Relaxed structures from a DFT study of an N dangling bond (backed by two Al and one Ga) near the interface of Si3N4 on the polar faces of Al0.25Ga0.75N

They can include metastable forms and reference structures, such as a clean host or a free molecule. Learned potentials proposed many of the starting structures, and made any amorphous part.

A reaction's end (Al20Ga55H22N146Si50, net moment 1 μB), relaxed in r2SCAN:
293
Lattice="11.4786 0 0 -0.4415 11.4701 0 -0.3003 -0.2072 23.7841" pbc="T T T"
H 7.285 10.331 0.02
N 10.196 1.204 0.48
N 0.044 6.634 0.536
N 9.176 4.411 0.679
N 6.99 1.985 0.783
N 3.832 2.719 0.833
N 0.751 3.523 0.837
N 6.089 5.03 0.766
N 4.302 11.082 0.775
N 3.101 5.81 0.945
N 8.302 7.37 0.916
N 5.247 8.046 0.909
N 2.127 8.905 0.851
N 1.638 0.417 0.952
N 7.466 10.429 1.008
N 10.561 9.681 1.097
Ga 8.742 2.502 1.241
Ga 10.137 7.837 1.329
Al 9.235 10.99 1.332
Ga 6.532 0.283 1.422
Ga 3.362 0.9 1.438
Al 0.404 1.679 1.358
Ga 5.688 3.193 1.397
Ga 10.953 4.871 1.398
Ga 7.834 5.573 1.443
Al 4.764 6.273 1.448
Ga 1.792 7.054 1.375
Ga 2.579 4.102 1.455
Ga 6.991 8.637 1.542
Ga 3.907 9.333 1.497
Al 0.866 10.196 1.463
N 0.359 1.758 3.274
N 8.79 2.521 3.252
N 10.967 4.848 3.31
N 10.101 7.833 3.305
N 9.214 10.953 3.256
N 6.524 0.211 3.371
N 3.493 0.961 3.385
N 5.663 3.325 3.355
N 2.577 4.06 3.403
N 7.825 5.55 3.366
N 4.826 6.332 3.371
N 1.738 7.116 3.374
N 3.902 9.323 3.423
N 0.882 10.088 3.365
N 6.95 8.617 3.45
Ga 1.69 0.46 3.936
Ga 6.998 2.017 3.931
Al 3.044 5.832 3.925
Ga 10.547 9.653 3.922
Ga 10.098 1.254 3.951
Ga 3.905 2.759 3.989
Ga 0.807 3.522 3.967
Ga 9.203 4.291 3.951
Al 6.088 5.059 3.973
Ga -0.028 6.608 3.996
Ga 8.329 7.344 3.98
Al 5.22 8.08 4.015
Al 2.148 8.854 4.011
Ga 7.448 10.438 3.977
Ga 4.343 11.148 4.036
N 1.696 0.467 5.903
N 10.099 1.233 5.901
N 6.989 1.96 5.902
N 3.897 2.754 5.931
N 0.777 3.547 5.922
N 9.254 4.303 5.901
N 6.108 5.045 5.858
N 3.001 5.846 5.85
N -0.027 6.56 5.946
N 8.336 7.362 5.916
N 5.194 8.131 5.894
N 2.17 8.852 5.908
N 10.537 9.654 5.88
N 7.421 10.458 5.927
N 4.37 11.132 5.987
Al 6.548 0.217 6.535
Ga 8.761 2.503 6.516
Ga 5.671 3.262 6.535
Ga 2.571 4.054 6.525
Al 10.984 4.804 6.525
Ga 7.875 5.559 6.499
Ga 4.776 6.322 6.519
Al 1.724 7.095 6.497
Ga 10.116 7.877 6.531
Ga 6.978 8.645 6.508
Al 3.897 9.368 6.529
Ga 0.832 10.147 6.55
Ga 9.213 10.918 6.542
Ga 3.457 0.968 6.569
Ga 0.386 1.743 6.566
N 6.538 0.218 8.437
N 10.994 4.792 8.42
N 7.828 5.555 8.433
N 1.729 7.096 8.385
N 3.925 9.331 8.417
N 3.425 1.004 8.53
N 0.419 1.703 8.534
N 8.758 2.504 8.457
N 5.632 3.286 8.492
N 2.613 4.008 8.486
N 4.829 6.317 8.477
N 10.109 7.913 8.473
N 6.947 8.627 8.45
N 0.849 10.194 8.524
N 9.214 10.916 8.494
Ga 9.201 4.313 9.03
Ga -0.037 6.604 9.028
Ga 8.318 7.361 9.015
Al 5.224 8.092 9.031
Ga 10.089 1.237 9.112
Ga 6.982 2 9.094
Al 3.9 2.759 9.106
Ga 0.844 3.519 9.136
Al 6.109 5.034 9.051
Ga 3.023 5.815 9.092
Ga 2.156 8.859 9.114
Ga 7.43 10.41 9.085
Ga 4.311 11.136 9.069
Al 1.72 0.455 9.172
Ga 10.561 9.695 9.191
N 6.13 5.002 10.944
N -0.016 6.643 10.95
N 8.345 7.382 10.923
N 5.212 8.088 10.916
N 3.904 2.767 11.005
N 9.196 4.314 10.951
N 2.966 5.842 11.038
N 7.432 10.412 11.045
N 4.264 11.05 11.008
N 1.689 0.456 11.098
N 10.07 1.297 11.055
N 7.04 1.982 11.064
N 0.82 3.497 11.135
N 2.181 8.807 11.08
N 10.56 9.756 11.21
Ga 10.968 4.868 11.527
Ga 6.466 0.168 11.59
Al 8.787 2.58 11.578
Ga 5.671 3.231 11.633
Ga 7.862 5.621 11.581
Ga 4.785 6.273 11.556
Ga 10.1 7.902 11.602
Ga 6.985 8.598 11.561
Al 3.93 9.269 11.608
Ga 3.478 0.97 11.713
Al 0.353 1.708 11.656
Al 1.671 7.072 11.675
Ga 2.605 4.059 11.785
Ga 9.132 11.026 11.758
Ga 0.945 10.118 11.869
H 0.226 1.513 13.234
H 3.728 1.129 13.291
N 6.094 0.008 13.421
N 8.94 2.947 13.384
N 6.979 8.284 13.447
N 10.792 5.201 13.452
N 8.073 5.77 13.495
N 5.007 6.112 13.453
N 1.394 7.152 13.547
N 9.992 7.817 13.494
N 4.059 8.694 13.555
N 5.577 3.145 13.726
N 2.953 4.279 13.658
N 9.023 -0.002 13.8
N 1.579 9.832 13.812
H 6.549 3.396 13.942
H -0.017 4.535 13.871
Si 9.146 4.567 13.933
H 4.261 9.629 13.949
Si 8.393 7.415 14.002
Si 5.489 7.62 14.041
Si -0.214 6.841 14.113
Si 4.556 4.659 14.211
H 0.445 2.655 14.293
Si 2.384 8.343 14.313
Si 5.604 1.345 14.444
H 9.323 10.974 14.352
Si 6.958 11.185 14.483
Si 8.838 1.724 14.563
N 0.552 3.392 15.004
N 7.26 1.387 15.143
Si 2.173 3.902 15.121
Si 0.899 10.607 15.103
N 1.529 0.809 15.371
N 10.672 10.653 15.52
N 9.2 4.322 15.602
N 3.371 2.743 15.708
N 8.459 7.851 15.708
N 4.658 0.468 15.768
N 10.095 1.84 15.762
N 5.688 7.656 15.752
N 6.59 10.178 15.786
N 4.71 4.84 15.943
N -0.385 6.789 15.864
Si 10.615 3.461 16.026
N 2.808 8.045 16.003
Si -0.1 0.812 16.125
Si 3.024 1.181 16.141
H 9.039 5.116 16.207
N 1.95 5.257 16.248
Si 7.035 8.589 16.292
Si 9.801 7.579 16.739
Si 4.372 7.929 16.746
N 1.282 10.023 16.746
Si 4.541 3.349 16.838
Si 5.268 10.867 16.773
H 6.427 2.071 16.924
Si 0.498 5.755 17.005
Si 3.444 5.397 17.052
Si -0.37 10.201 17.141
Si 2.51 9.165 17.442
N 4.245 9.578 17.377
N 11.073 4.213 17.468
N 5.7 2.372 17.58
H 6.812 6.04 17.681
N -0.15 0.32 17.847
N 2.592 1.356 17.789
N 10.286 8.916 17.767
N 9.398 6.436 17.941
N 6.85 0.124 18.028
N 4.058 6.703 17.951
N 7.081 8.768 18.006
N 3.495 4.008 18.054
H 2.025 0.623 18.189
N 0.601 6.755 18.441
H 8.75 2.143 18.484
Si 7.926 5.989 18.641
Si 7.367 10.363 18.732
Si 2.67 2.737 18.791
Si 10.061 3.889 18.905
Si 5.917 1.281 19.007
N 9.64 2.208 18.971
N 8.354 4.428 19.194
Si 10.564 6.518 19.227
N 2.134 8.841 19.177
Si 10.36 0.687 19.265
N 8.974 10.673 19.349
Si 10.102 9.294 19.462
Si 6.499 8.126 19.57
Si 4.273 6.281 19.674
N 4.978 -0.057 19.809
N 1.295 3.033 19.82
Si 1.607 7.273 19.788
N 10.927 4.983 19.932
N 3.808 2.31 19.982
N 5.424 4.907 20.019
N 2.562 5.863 20.128
N 7.495 6.859 20.093
N 4.893 7.925 20.126
N 6.398 2.48 20.232
N 9.893 7.783 20.172
N 6.635 9.756 20.17
Si 7.11 4.048 20.293
N -0.011 9.909 20.338
N 2.145 0.326 20.366
Si 1.727 10.069 20.402
Si 1.123 4.658 20.467
Si 4.893 3.375 20.612
Si 3.775 0.749 20.652
Si 4.776 9.738 20.653
Si 1.125 1.601 20.903
H -0.375 10.709 20.871
N 10.986 0.94 20.984
Si 8.684 7.369 21.319
N 0.702 7.381 21.41
H 0.155 8.24 21.366
N 3.133 9.881 21.52
Si 7.245 10.087 21.774
N 8.368 0.272 22.017
N 7.348 4.324 22.034
N 0.772 4.834 22.183
N 9.546 6.032 22.213
N 8.166 8.724 22.182
H 7.564 0.825 22.338
N 4.071 0.946 22.332
N 4.507 3.652 22.269
N 5.522 10.149 22.26
Si 9.809 1.247 22.37
N 1.664 2.299 22.393
N 10.107 3.033 22.378
H 5.472 6.146 22.394
Si -0.163 6.25 22.497
H 10.089 9.84 22.625
Si 8.958 4.405 22.687
Si 5.764 4.755 22.796
H 10.683 10.273 22.799
Si 4.042 10.829 22.807
Si 3.421 2.417 22.896
Si 0.368 3.353 22.896
H 1.889 8.693 23.612
H 7.943 7.329 23.689
H 4.977 7.899 23.672

A reaction's end (Al20Ga55H22N146Si50, net moment 1 μB), relaxed in r2SCAN:
293
Lattice="11.4786 0 0 -0.4415 11.4701 0 -0.3003 -0.2072 23.7841" pbc="T T T"
H 7.327 10.359 0.045
N 0.025 6.63 0.537
N 9.156 4.402 0.683
N 6.945 1.994 0.815
N 3.795 2.719 0.817
N 0.728 3.503 0.831
N 6.065 5.032 0.765
N 2.089 8.916 0.837
N 4.273 11.084 0.772
N 1.6 0.442 0.918
N 10.075 1.228 0.853
N 3.076 5.809 0.948
N 8.276 7.375 0.915
N 5.212 8.046 0.906
N 10.513 9.707 0.859
N 7.439 10.423 1.046
Ga 8.702 2.48 1.31
Ga 10.11 7.858 1.325
Ga 6.523 0.287 1.439
Al 0.268 1.732 1.444
Ga 5.66 3.204 1.405
Ga 2.54 4.101 1.447
Ga 10.925 4.864 1.392
Ga 7.822 5.569 1.437
Al 4.741 6.271 1.446
Ga 1.762 7.047 1.374
Al 0.78 10.143 1.442
Al 9.196 10.996 1.437
Ga 3.404 0.924 1.464
Ga 6.958 8.633 1.544
Ga 3.879 9.332 1.493
N 0.367 1.745 3.329
N 8.74 2.535 3.334
N 10.945 4.837 3.312
N 10.087 7.841 3.293
N 0.842 10.109 3.321
N 9.19 10.909 3.334
N 6.498 0.209 3.39
N 3.452 0.953 3.381
N 5.625 3.327 3.366
N 2.551 4.062 3.4
N 7.803 5.554 3.366
N 4.801 6.332 3.369
N 1.712 7.123 3.371
N 3.872 9.325 3.418
N 6.919 8.611 3.455
Al 3.022 5.834 3.921
Ga 1.667 0.453 3.996
Ga 10.061 1.246 3.958
Ga 6.962 2.021 3.961
Ga 3.874 2.768 3.997
Ga 0.789 3.528 3.988
Ga 9.175 4.297 3.974
Al 6.067 5.062 3.975
Ga -0.055 6.602 3.991
Ga 8.309 7.345 3.976
Al 5.193 8.077 4.016
Al 2.117 8.863 3.999
Ga 10.521 9.639 3.963
Ga 7.415 10.425 4.006
Ga 4.323 11.142 4.044
N 2.982 5.844 5.848
N 1.682 0.457 5.933
N 10.083 1.23 5.916
N 6.961 1.958 5.928
N 3.874 2.749 5.934
N 0.76 3.547 5.936
N 9.239 4.311 5.922
N 6.09 5.046 5.861
N -0.045 6.557 5.943
N 8.32 7.364 5.914
N 5.172 8.131 5.895
N 2.146 8.856 5.897
N 10.531 9.646 5.905
N 7.397 10.454 5.95
N 4.347 11.131 5.99
Ga 8.743 2.503 6.52
Ga 5.65 3.264 6.544
Ga 2.554 4.054 6.534
Al 10.968 4.805 6.535
Ga 7.857 5.563 6.505
Ga 4.758 6.321 6.52
Al 1.706 7.094 6.492
Ga 10.099 7.868 6.542
Ga 6.959 8.64 6.515
Al 3.877 9.366 6.53
Al 6.526 0.214 6.55
Ga 3.444 0.967 6.588
Ga 0.364 1.743 6.58
Ga 0.819 10.138 6.579
Ga 9.196 10.916 6.551
N 6.523 0.213 8.448
N 10.986 4.79 8.427
N 7.816 5.555 8.437
N 1.719 7.095 8.38
N 3.914 9.328 8.416
N 3.415 1.002 8.541
N 0.411 1.7 8.544
N 8.747 2.503 8.462
N 5.618 3.286 8.498
N 2.604 4.006 8.491
N 4.819 6.315 8.477
N 10.099 7.907 8.48
N 6.937 8.621 8.455
N 0.841 10.189 8.54
N 9.204 10.912 8.501
Ga 9.191 4.313 9.031
Ga -0.044 6.602 9.033
Ga 8.307 7.357 9.022
Al 5.215 8.089 9.034
Ga 10.077 1.234 9.115
Ga 6.97 1.998 9.095
Al 3.891 2.758 9.115
Ga 0.835 3.517 9.144
Al 6.099 5.033 9.055
Ga 3.014 5.814 9.093
Ga 2.15 8.851 9.12
Ga 7.42 10.406 9.088
Ga 4.3 11.131 9.08
Al 1.711 0.453 9.184
Ga 10.55 9.69 9.199
N 6.128 4.999 10.945
N 8.344 7.379 10.928
N 5.212 8.087 10.917
N 3.901 2.762 11.009
N 9.192 4.315 10.95
N 2.966 5.839 11.037
N -0.015 6.64 10.951
N 7.429 10.409 11.045
N 4.259 11.046 11.015
N 1.685 0.453 11.105
N 10.065 1.294 11.055
N 7.035 1.979 11.061
N 0.818 3.494 11.139
N 2.183 8.798 11.078
N 10.558 9.752 11.212
Ga 10.965 4.865 11.527
Ga 6.465 0.165 11.589
Al 8.782 2.58 11.57
Ga 5.669 3.227 11.632
Ga 7.859 5.619 11.588
Ga 4.784 6.273 11.555
Ga 10.1 7.898 11.604
Ga 6.985 8.596 11.563
Al 3.93 9.264 11.613
Ga 3.474 0.967 11.724
Al 0.347 1.706 11.659
Al 1.672 7.066 11.676
Ga 2.607 4.057 11.787
Ga 9.129 11.023 11.759
Ga 0.949 10.109 11.865
H 0.213 1.516 13.235
H 3.725 1.126 13.295
N 6.104 0.007 13.42
N 8.934 2.95 13.371
N 5.024 6.113 13.446
N 6.994 8.286 13.449
N 10.798 5.195 13.452
N 8.081 5.77 13.501
N 1.406 7.139 13.546
N 10.004 7.812 13.494
N 4.077 8.685 13.554
N 5.595 3.142 13.72
N 2.973 4.283 13.653
N 9.03 -0.01 13.785
N 1.618 9.817 13.785
H 6.57 3.392 13.926
H -0.007 4.531 13.866
Si 9.151 4.562 13.934
H 4.271 9.62 13.95
Si 8.407 7.415 14.006
Si 5.507 7.619 14.041
Si -0.202 6.835 14.113
Si 4.578 4.659 14.203
H 0.474 2.665 14.276
Si 2.405 8.327 14.309
H 9.339 10.968 14.33
Si 5.627 1.345 14.446
Si 8.851 1.719 14.542
Si 6.97 11.178 14.478
N 0.581 3.392 14.997
N 7.281 1.381 15.139
Si 2.2 3.906 15.118
Si 0.942 10.598 15.07
N 1.57 0.802 15.323
N 10.71 10.636 15.451
N 9.213 4.308 15.601
N 10.127 1.835 15.71
N 3.405 2.749 15.697
N 8.477 7.854 15.711
N 4.681 0.47 15.764
N 5.704 7.656 15.751
N 6.605 10.177 15.786
N 4.742 4.849 15.93
N -0.365 6.787 15.862
Si -0.067 0.801 16.048
Si 10.639 3.453 16.013
N 2.826 8.036 16
Si 3.049 1.185 16.119
H 9.061 5.105 16.205
N 1.979 5.254 16.249
Si 7.05 8.588 16.294
Si 9.822 7.579 16.74
Si 4.39 7.934 16.747
N 1.303 10.02 16.716
Si 4.583 3.356 16.822
Si 5.285 10.868 16.774
H 6.461 2.063 16.917
Si 3.478 5.403 17.044
Si 0.523 5.751 16.998
Si -0.357 10.195 17.085
N -0.385 4.22 17.448
Si 2.519 9.165 17.436
N 4.253 9.582 17.374
N 5.738 2.378 17.571
H 6.824 6.052 17.688
N -0.125 0.32 17.754
N 2.605 1.367 17.76
N 10.323 8.919 17.761
N 9.412 6.435 17.936
N 6.86 0.123 18.025
N 3.549 4.017 18.042
N 4.081 6.709 17.951
N 7.088 8.768 18.006
H 2.036 0.637 18.163
H 8.729 2.186 18.299
N 0.62 6.745 18.438
Si 7.939 6.002 18.646
Si 7.386 10.365 18.726
N 9.606 2.221 18.811
Si 2.724 2.745 18.762
Si 10.058 3.895 18.869
Si 5.933 1.288 19.008
Si 10.361 0.722 19.12
N 8.365 4.444 19.201
Si 10.581 6.509 19.222
N 2.123 8.848 19.176
N 9.001 10.689 19.285
Si 10.128 9.311 19.466
Si 6.521 8.132 19.573
Si 4.291 6.287 19.676
N 5.015 -0.071 19.818
N 1.375 3.068 19.793
Si 1.617 7.271 19.787
N 3.868 2.283 19.939
N 10.943 4.965 19.917
N 5.438 4.91 20.024
N 2.583 5.873 20.131
N 7.513 6.867 20.1
N 4.913 7.933 20.128
N 6.425 2.483 20.235
N 9.914 7.784 20.157
N 6.676 9.756 20.18
N 2.176 0.32 20.324
Si 7.124 4.056 20.297
N -0.015 9.907 20.43
Si 1.732 10.068 20.41
Si 1.146 4.662 20.463
Si 3.8 0.733 20.637
Si 4.915 3.371 20.604
N 11.021 1.018 20.725
Si 4.81 9.739 20.659
Si 1.147 1.617 20.8
H -0.364 10.775 20.857
Si 8.715 7.368 21.32
N 0.708 7.356 21.413
H 0.156 8.214 21.375
N 3.15 9.881 21.525
Si 7.297 10.091 21.784
N 8.453 0.244 22.015
N 7.338 4.328 22.04
N 0.776 4.795 22.183
N 9.553 6.008 22.205
N 8.224 8.729 22.191
N 4.063 0.94 22.326
H 7.674 0.861 22.269
Si 9.987 1.155 22.259
N 4.494 3.648 22.255
N 5.551 10.153 22.269
N 1.645 2.243 22.362
N 10.099 2.993 22.372
H 5.452 6.145 22.395
Si -0.162 6.216 22.492
Si 8.952 4.37 22.687
Si 5.754 4.755 22.791
Si 4.065 10.828 22.8
Si 3.409 2.415 22.872
Si 0.334 3.299 22.877
H 1.863 8.675 23.599
H 10.111 9.512 23.62
H 1.294 0.324 23.681
H 7.923 7.337 23.687
H 4.948 7.898 23.669

A reaction's end (Al20Ga55H22N146Si50, net moment 1 μB), relaxed in r2SCAN:
293
Lattice="11.4786 0 0 -0.4415 11.4701 0 -0.3003 -0.2072 23.7841" pbc="T T T"
H 7.281 10.331 0.02
N 10.194 1.203 0.479
N 0.042 6.633 0.535
N 9.174 4.411 0.678
N 6.989 1.984 0.783
N 3.83 2.719 0.833
N 0.749 3.522 0.836
N 6.087 5.029 0.765
N 2.125 8.904 0.85
N 4.3 11.081 0.774
N 3.099 5.81 0.944
N 8.3 7.37 0.914
N 5.245 8.045 0.908
N 1.636 0.416 0.951
N 7.463 10.429 1.008
N 10.559 9.68 1.095
Ga 8.741 2.501 1.24
Ga 10.135 7.836 1.327
Al 9.233 10.989 1.33
Ga 6.53 0.282 1.422
Ga 3.36 0.9 1.437
Al 0.402 1.678 1.357
Ga 5.686 3.192 1.396
Ga 10.951 4.871 1.398
Ga 7.832 5.572 1.442
Al 4.762 6.273 1.448
Ga 1.789 7.054 1.375
Ga 2.577 4.101 1.454
Ga 6.989 8.636 1.541
Ga 3.906 9.332 1.496
Al 0.864 10.196 1.461
N 0.357 1.758 3.274
N 8.789 2.521 3.252
N 10.965 4.847 3.31
N 10.099 7.833 3.304
N 9.212 10.953 3.255
N 6.522 0.21 3.37
N 3.491 0.961 3.384
N 5.661 3.325 3.354
N 2.575 4.059 3.402
N 7.823 5.549 3.366
N 4.824 6.331 3.37
N 1.736 7.116 3.373
N 6.948 8.616 3.45
N 3.9 9.322 3.422
N 0.88 10.087 3.364
Ga 1.688 0.459 3.935
Ga 6.996 2.017 3.93
Al 3.042 5.831 3.924
Ga 10.546 9.653 3.921
Ga 10.096 1.253 3.951
Ga 3.904 2.759 3.988
Ga 0.805 3.521 3.966
Ga 9.201 4.291 3.95
Al 6.086 5.059 3.972
Ga -0.03 6.608 3.995
Ga 8.328 7.343 3.979
Al 5.218 8.08 4.014
Al 2.146 8.854 4.01
Ga 7.446 10.437 3.976
Ga 4.341 11.148 4.035
N 2.999 5.845 5.85
N 1.694 0.467 5.902
N 10.098 1.233 5.901
N 6.987 1.96 5.901
N 3.895 2.753 5.93
N 0.775 3.547 5.921
N 9.252 4.303 5.9
N 6.106 5.045 5.857
N -0.029 6.559 5.945
N 8.334 7.362 5.915
N 5.192 8.131 5.893
N 2.168 8.851 5.907
N 10.536 9.654 5.879
N 7.419 10.457 5.926
N 4.368 11.132 5.987
Al 6.546 0.216 6.534
Ga 8.76 2.502 6.515
Ga 5.669 3.261 6.534
Ga 2.57 4.053 6.524
Al 10.982 4.803 6.524
Ga 7.873 5.559 6.498
Ga 4.774 6.321 6.518
Al 1.722 7.095 6.496
Ga 10.114 7.877 6.531
Ga 6.976 8.645 6.507
Al 3.895 9.367 6.528
Ga 0.831 10.147 6.549
Ga 9.211 10.917 6.542
Ga 3.455 0.967 6.568
Ga 0.385 1.743 6.565
N 6.536 0.217 8.437
N 10.992 4.791 8.419
N 7.827 5.554 8.432
N 1.727 7.096 8.384
N 6.945 8.627 8.45
N 3.924 9.331 8.416
N 3.423 1.003 8.529
N 0.418 1.702 8.534
N 8.757 2.503 8.456
N 5.631 3.285 8.492
N 2.611 4.007 8.485
N 4.828 6.316 8.476
N 10.107 7.912 8.472
N 0.847 10.193 8.523
N 9.213 10.916 8.494
Ga 9.2 4.313 9.029
Ga -0.039 6.604 9.027
Ga 8.316 7.361 9.014
Al 5.222 8.091 9.031
Ga 10.087 1.236 9.111
Ga 6.98 2 9.094
Al 3.899 2.758 9.105
Ga 0.842 3.519 9.136
Al 6.107 5.033 9.05
Ga 3.022 5.815 9.092
Ga 2.154 8.858 9.113
Ga 7.428 10.41 9.084
Ga 4.309 11.135 9.068
Al 1.718 0.455 9.172
Ga 10.56 9.694 9.19
N 6.128 5.002 10.943
N -0.018 6.643 10.949
N 8.344 7.381 10.922
N 5.21 8.087 10.916
N 3.902 2.766 11.004
N 9.194 4.313 10.951
N 2.965 5.842 11.038
N 7.431 10.412 11.045
N 4.262 11.05 11.007
N 1.688 0.455 11.098
N 10.068 1.296 11.055
N 7.038 1.981 11.064
N 0.818 3.496 11.134
N 2.179 8.806 11.08
N 10.558 9.756 11.209
Ga 10.966 4.867 11.526
Ga 6.465 0.167 11.589
Al 8.785 2.579 11.578
Ga 5.67 3.231 11.632
Ga 7.86 5.62 11.58
Ga 4.783 6.273 11.555
Ga 10.098 7.902 11.601
Ga 6.983 8.597 11.56
Al 3.928 9.268 11.607
Ga 3.477 0.97 11.713
Al 0.351 1.708 11.656
Al 1.669 7.071 11.675
Ga 2.603 4.059 11.784
Ga 9.13 11.026 11.757
Ga 0.944 10.117 11.868
H 0.225 1.513 13.233
H 3.73 1.129 13.291
N 6.092 0.007 13.42
N 8.938 2.946 13.383
N 6.977 8.283 13.446
N 10.791 5.2 13.451
N 8.071 5.77 13.495
N 5.005 6.111 13.452
N 1.392 7.151 13.546
N 9.99 7.817 13.494
N 4.057 8.694 13.554
N 5.575 3.144 13.725
N 2.951 4.278 13.657
N 9.021 -0.002 13.799
N 1.577 9.832 13.811
H 6.547 3.395 13.942
H -0.019 4.534 13.87
Si 9.144 4.566 13.932
H 4.259 9.628 13.949
Si 8.391 7.414 14.001
Si 5.487 7.62 14.04
Si -0.216 6.84 14.113
Si 4.554 4.658 14.21
H 0.442 2.655 14.291
Si 2.382 8.343 14.313
Si 5.601 1.343 14.443
H 9.321 10.974 14.351
Si 6.956 11.184 14.482
Si 8.836 1.723 14.562
N 0.55 3.391 15.003
N 7.257 1.386 15.142
Si 2.171 3.901 15.12
Si 0.897 10.606 15.102
N 1.527 0.808 15.37
N 10.67 10.652 15.519
N 9.198 4.321 15.601
N 3.369 2.742 15.707
N 8.457 7.85 15.707
N 4.656 0.467 15.767
N 10.092 1.839 15.762
N 5.687 7.655 15.751
N 6.589 10.178 15.785
N 4.708 4.839 15.942
N -0.386 6.788 15.864
Si 10.613 3.46 16.025
N 2.806 8.044 16.002
Si -0.102 0.811 16.124
Si 3.022 1.181 16.14
H 9.037 5.115 16.206
N 1.948 5.256 16.247
Si 7.033 8.588 16.291
Si 9.799 7.579 16.738
Si 4.371 7.929 16.745
N 1.28 10.022 16.745
Si 4.539 3.349 16.837
Si 5.266 10.866 16.773
H 6.424 2.069 16.923
Si 0.497 5.754 17.004
Si 3.443 5.397 17.051
Si -0.371 10.2 17.14
Si 2.508 9.164 17.441
N 4.243 9.578 17.377
N 11.071 4.212 17.467
N 5.698 2.371 17.579
H 6.81 6.039 17.68
N -0.152 0.319 17.846
N 2.59 1.355 17.788
N 10.284 8.915 17.767
N 9.396 6.436 17.941
N 4.057 6.702 17.95
N 6.848 0.123 18.027
N 7.079 8.767 18.005
N 3.493 4.008 18.053
H 2.024 0.622 18.188
N 0.6 6.754 18.44
H 8.747 2.142 18.484
Si 7.924 5.989 18.64
Si 7.365 10.362 18.731
Si 2.668 2.736 18.791
Si 10.059 3.888 18.905
Si 5.915 1.281 19.007
N 9.639 2.207 18.971
N 8.352 4.428 19.194
Si 10.562 6.518 19.226
N 2.132 8.841 19.176
Si 10.358 0.686 19.264
N 8.972 10.672 19.348
Si 10.1 9.293 19.461
Si 6.497 8.125 19.569
Si 4.271 6.28 19.673
N 4.976 -0.058 19.809
N 1.294 3.033 19.819
Si 1.605 7.273 19.787
N 10.926 4.982 19.931
N 3.807 2.309 19.981
N 5.422 4.906 20.018
N 2.56 5.863 20.127
N 7.493 6.858 20.092
N 4.891 7.924 20.125
N 6.397 2.479 20.231
N 9.891 7.782 20.172
N 6.634 9.755 20.169
Si 7.108 4.047 20.293
N -0.012 9.909 20.336
N 2.143 0.326 20.365
Si 1.726 10.068 20.401
Si 1.122 4.658 20.467
Si 4.892 3.375 20.611
Si 3.774 0.748 20.651
Si 4.775 9.737 20.653
Si 1.123 1.6 20.902
H -0.377 10.708 20.869
N 10.985 0.939 20.983
Si 8.682 7.368 21.318
N 0.7 7.381 21.41
H 0.153 8.239 21.366
N 3.131 9.88 21.52
Si 7.243 10.086 21.773
N 8.366 0.271 22.016
N 7.346 4.324 22.033
N 0.77 4.834 22.182
N 9.544 6.03 22.212
N 8.164 8.723 22.181
H 7.562 0.824 22.338
N 4.07 0.945 22.331
N 4.505 3.651 22.268
N 5.52 10.148 22.26
Si 9.808 1.247 22.369
N 1.663 2.298 22.393
N 10.105 3.032 22.377
H 5.471 6.145 22.393
Si -0.165 6.249 22.496
H 10.083 9.846 22.625
Si 8.956 4.404 22.686
Si 5.762 4.754 22.795
H 10.677 10.279 22.795
Si 4.04 10.828 22.807
Si 3.419 2.416 22.896
Si 0.366 3.352 22.895
H 1.887 8.692 23.612
H 7.941 7.329 23.688
H 4.975 7.898 23.671
